Relaxed structures: Fm-3m TiN(100) on I41/amd Mo2N(001)

2 cells of TiN(100) on 1 of Mo2N(001), with [010] along [100]; the film is strained by +0.5% and +0.5% in the plane and +0.0% along its normal. The learned potential PET-MAD placed the film on the substrate, for up to three pairs of terminations. DFT then relaxed up to 6 Å on each side of the interface, with the rest of the substrate held and the rest of the film rigid, and the same atoms of each slab alone.

The interface (12 Mo, 18 N and 12 Ti atoms), relaxed in r2SCAN+rVV10:
42
Lattice="4.2552 0 0 0 4.2552 0 0 0 35.84" pbc="T T F"
N 4.229 2.052 6.536
Mo 2.103 2.256 6.831
Mo 4.241 4.224 6.878
Mo 2.104 0.007 8.588
Mo 4.226 2.08 8.705
N 2.089 2.107 8.828
Mo 4.221 0.022 10.632
N 2.077 0.001 10.714
Mo 2.145 2.131 10.898
Mo 0.012 2.126 12.527
N 4.223 4.253 12.72
Mo 2.091 4.248 12.807
Mo 2.133 2.128 14.645
N 4.252 2.123 14.58
Mo 4.146 4.251 14.825
Mo 1.999 4.252 16.617
N 1.889 2.125 16.682
Mo 4.023 2.122 16.675
N 1.977 4.251 18.747
Ti 2.002 2.123 18.771
N 4.116 2.124 18.775
Ti 4.103 4.251 18.783
N 4.11 4.251 20.846
N 1.979 2.123 20.856
Ti 4.107 2.123 20.87
Ti 1.978 4.251 20.886
Ti 1.982 2.123 22.959
N 4.109 2.123 22.989
N 1.982 4.251 22.989
Ti 4.11 4.251 22.96
N 1.983 2.123 25.073
Ti 4.109 2.123 25.102
Ti 1.981 4.251 25.102
N 4.111 4.25 25.073
Ti 1.981 2.121 27.179
N 4.111 2.121 27.199
N 1.983 4.249 27.199
Ti 4.109 4.249 27.179
Ti 4.111 2.121 29.174
Ti 1.984 4.248 29.174
N 1.984 2.123 29.351
N 4.112 4.251 29.351

The strained slab of Fm-3m TiN(100) alone (12 N and 12 Ti atoms), relaxed in r2SCAN+rVV10:
24
Lattice="4.2552 0 0 0 4.2552 0 0 0 24" pbc="T T F"
N 4.151 2.126 6.688
N 2.024 4.254 6.688
Ti 2.024 2.126 6.848
Ti 4.151 4.254 6.848
N 2.024 2.126 8.819
N 4.151 4.254 8.82
Ti 4.151 2.126 8.874
Ti 2.024 4.254 8.874
Ti 2.024 2.126 10.928
Ti 4.151 4.254 10.928
N 4.152 2.127 10.975
N 2.023 4.254 10.975
N 2.025 2.126 13.042
N 4.153 4.253 13.042
Ti 4.151 2.127 13.071
Ti 2.023 4.254 13.071
Ti 2.023 2.125 15.148
Ti 4.151 4.252 15.148
N 4.152 2.124 15.168
N 2.025 4.252 15.168
Ti 4.153 2.124 17.143
Ti 2.026 4.251 17.143
N 2.026 2.126 17.32
N 4.154 4.254 17.32
